Relaxed structures: P63/mmc Re(0001) on Fm-3m Ag(111)

13 cells of Re(0001) on 12 of Ag(111), with [7-5-20] along [1-21]; the film is strained by +0.8% and +0.8% in the plane and −0.4% along its normal. The learned potential PET-MAD placed the film on the substrate, for up to three pairs of terminations. DFT then relaxed up to 6 Å on each side of the interface, with the rest of the substrate held and the rest of the film rigid, and the same atoms of each slab alone.

The interface (Ag60Re78), relaxed in r2SCAN+rVV10:
138
Lattice="0 10.0004 0 -8.6606 -5.0002 0 0 0 36" pbc="T T F"
Ag -8.659 -3.334 6.575
Ag -7.216 -0.834 6.575
Ag -4.329 -0.834 6.575
Ag -8.659 1.666 6.575
Ag -5.772 1.666 6.575
Ag -2.886 1.666 6.575
Ag -7.216 4.166 6.575
Ag -4.329 4.166 6.575
Ag -1.442 4.166 6.575
Ag -5.772 6.666 6.575
Ag -2.886 6.666 6.575
Ag -1.442 9.166 6.575
Ag -7.216 -2.504 8.934
Ag -8.659 -0.004 8.934
Ag -5.773 -0.004 8.934
Ag -2.886 -0.004 8.934
Ag -7.216 2.496 8.934
Ag -4.329 2.496 8.934
Ag -1.442 2.496 8.934
Ag -8.659 4.996 8.934
Ag -5.773 4.996 8.934
Ag -2.886 4.996 8.934
Ag -4.329 7.497 8.934
Ag -1.442 7.496 8.934
Ag -7.217 -4.167 11.284
Ag -5.774 -1.667 11.284
Ag -2.887 -1.667 11.284
Ag -7.217 0.833 11.284
Ag -4.33 0.833 11.284
Ag -1.443 0.833 11.284
Ag -5.774 3.333 11.284
Ag -2.887 3.333 11.284
Ag 0 3.334 11.284
Ag -4.33 5.834 11.284
Ag -1.443 5.834 11.284
Ag 0 8.334 11.284
Ag -4.308 -0.863 13.636
Ag -7.191 -0.816 13.605
Ag -8.654 1.669 13.632
Ag -0.021 1.669 13.609
Ag -7.242 4.15 13.624
Ag -1.428 4.178 13.646
Ag -5.766 6.63 13.6
Ag -2.87 6.636 13.63
Ag -1.454 9.148 13.634
Ag -5.761 1.659 13.671
Ag -2.886 1.664 13.68
Ag -4.332 4.143 13.669
Ag -7.199 -2.472 15.861
Ag -5.616 -0.07 15.997
Ag -2.85 -0.018 16.015
Ag -8.516 0.073 15.986
Ag -0.105 0.077 15.965
Ag -7.221 2.511 16.008
Ag -1.412 2.639 16.009
Ag -5.909 4.935 15.978
Ag -2.901 4.967 16.016
Ag -4.328 7.337 15.955
Ag -1.443 7.466 16.013
Ag -4.321 2.481 16.063
Re -4.578 -1.778 18.533
Re -1.874 -1.078 18.487
Re -6.645 0.1 18.534
Re -3.934 0.857 18.511
Re -1.214 1.545 18.527
Re -8.574 2.005 18.482
Re -5.886 2.811 18.509
Re -3.206 3.54 18.515
Re -0.596 4.274 18.52
Re -7.83 4.683 18.515
Re -5.157 5.536 18.534
Re -2.541 6.282 18.494
Re -7.224 -2.623 18.566
Re -8.332 -3.758 20.624
Re -5.663 -2.971 20.627
Re -7.673 -1.057 20.626
Re -5.011 -0.274 20.618
Re -2.347 0.477 20.606
Re -6.997 1.65 20.605
Re -4.333 2.41 20.609
Re -1.671 3.16 20.615
Re -6.319 4.338 20.612
Re -3.656 5.095 20.609
Re -1.002 5.864 20.599
Re -3.002 7.795 20.601
Re -0.333 8.559 20.596
Re -7.214 -2.608 22.924
Re -4.547 -1.833 22.924
Re -1.879 -1.067 22.923
Re -6.548 0.088 22.922
Re -3.879 0.857 22.922
Re -1.216 1.622 22.924
Re -8.545 2.008 22.924
Re -5.877 2.777 22.923
Re -3.212 3.55 22.922
Re -0.554 4.319 22.922
Re -7.875 4.696 22.926
Re -5.21 5.471 22.926
Re -2.549 6.245 22.924
Re -8.318 -3.746 25.061
Re -5.654 -2.977 25.061
Re -7.652 -1.054 25.061
Re -4.987 -0.284 25.061
Re -2.322 0.485 25.061
Re -6.986 1.639 25.061
Re -4.321 2.408 25.061
Re -1.656 3.177 25.061
Re -6.32 4.331 25.061
Re -3.655 5.101 25.061
Re -0.99 5.87 25.061
Re -2.989 7.793 25.061
Re -0.324 8.562 25.061
Re -7.208 -2.592 27.317
Re -4.543 -1.823 27.317
Re -1.879 -1.054 27.317
Re -6.542 0.1 27.317
Re -3.877 0.869 27.317
Re -1.212 1.639 27.317
Re -8.541 2.023 27.317
Re -5.876 2.792 27.317
Re -3.211 3.562 27.317
Re -0.546 4.331 27.317
Re -7.874 4.715 27.317
Re -5.21 5.485 27.317
Re -2.545 6.254 27.317
Re -8.32 -3.747 29.415
Re -5.655 -2.978 29.415
Re -7.654 -1.055 29.415
Re -4.989 -0.285 29.415
Re -2.324 0.484 29.415
Re -6.988 1.638 29.415
Re -4.323 2.407 29.415
Re -1.658 3.176 29.415
Re -6.321 4.33 29.415
Re -3.657 5.1 29.415
Re -0.992 5.869 29.415
Re -2.99 7.792 29.415
Re -0.326 8.561 29.415

The strained slab of P63/mmc Re(0001) alone (Re78), relaxed in r2SCAN+rVV10:
78
Lattice="0 10.0004 0 -8.6606 -5.0002 0 0 0 24" pbc="T T F"
Re -7.204 -2.615 6.574
Re -4.539 -1.845 6.574
Re -1.874 -1.076 6.574
Re -6.538 0.078 6.574
Re -3.873 0.847 6.574
Re -1.208 1.616 6.574
Re -8.536 2.001 6.574
Re -5.872 2.77 6.574
Re -3.207 3.54 6.574
Re -0.542 4.309 6.574
Re -7.87 4.693 6.574
Re -5.205 5.463 6.574
Re -2.541 6.232 6.574
Re -8.307 -3.759 8.646
Re -5.642 -2.99 8.646
Re -7.641 -1.067 8.646
Re -4.976 -0.297 8.646
Re -2.311 0.472 8.646
Re -6.975 1.626 8.646
Re -4.31 2.395 8.646
Re -1.645 3.164 8.646
Re -6.309 4.318 8.646
Re -3.644 5.087 8.646
Re -0.979 5.857 8.646
Re -2.978 7.78 8.646
Re -0.313 8.549 8.646
Re -7.222 -2.621 10.954
Re -4.557 -1.852 10.954
Re -1.893 -1.083 10.954
Re -6.556 0.071 10.954
Re -3.891 0.841 10.954
Re -1.226 1.61 10.954
Re -8.555 1.994 10.954
Re -5.89 2.764 10.954
Re -3.225 3.533 10.954
Re -0.56 4.302 10.954
Re -7.888 4.687 10.954
Re -5.224 5.456 10.954
Re -2.559 6.225 10.954
Re -8.327 -3.757 13.097
Re -5.662 -2.988 13.097
Re -7.661 -1.065 13.097
Re -4.996 -0.295 13.097
Re -2.331 0.474 13.097
Re -6.995 1.628 13.097
Re -4.33 2.397 13.097
Re -1.665 3.166 13.097
Re -6.328 4.32 13.097
Re -3.663 5.09 13.097
Re -0.999 5.859 13.097
Re -2.997 7.782 13.097
Re -0.333 8.551 13.097
Re -7.217 -2.603 15.353
Re -4.552 -1.834 15.353
Re -1.887 -1.065 15.353
Re -6.551 0.089 15.353
Re -3.886 0.858 15.353
Re -1.221 1.627 15.353
Re -8.549 2.012 15.353
Re -5.884 2.781 15.353
Re -3.22 3.551 15.353
Re -0.555 4.32 15.353
Re -7.883 4.705 15.353
Re -5.218 5.474 15.353
Re -2.553 6.243 15.353
Re -8.329 -3.758 17.45
Re -5.664 -2.989 17.45
Re -7.662 -1.066 17.45
Re -4.998 -0.296 17.45
Re -2.333 0.473 17.45
Re -6.996 1.627 17.45
Re -4.331 2.396 17.45
Re -1.667 3.166 17.45
Re -6.33 4.319 17.45
Re -3.665 5.089 17.45
Re -1 5.858 17.45
Re -2.999 7.781 17.45
Re -0.334 8.55 17.45
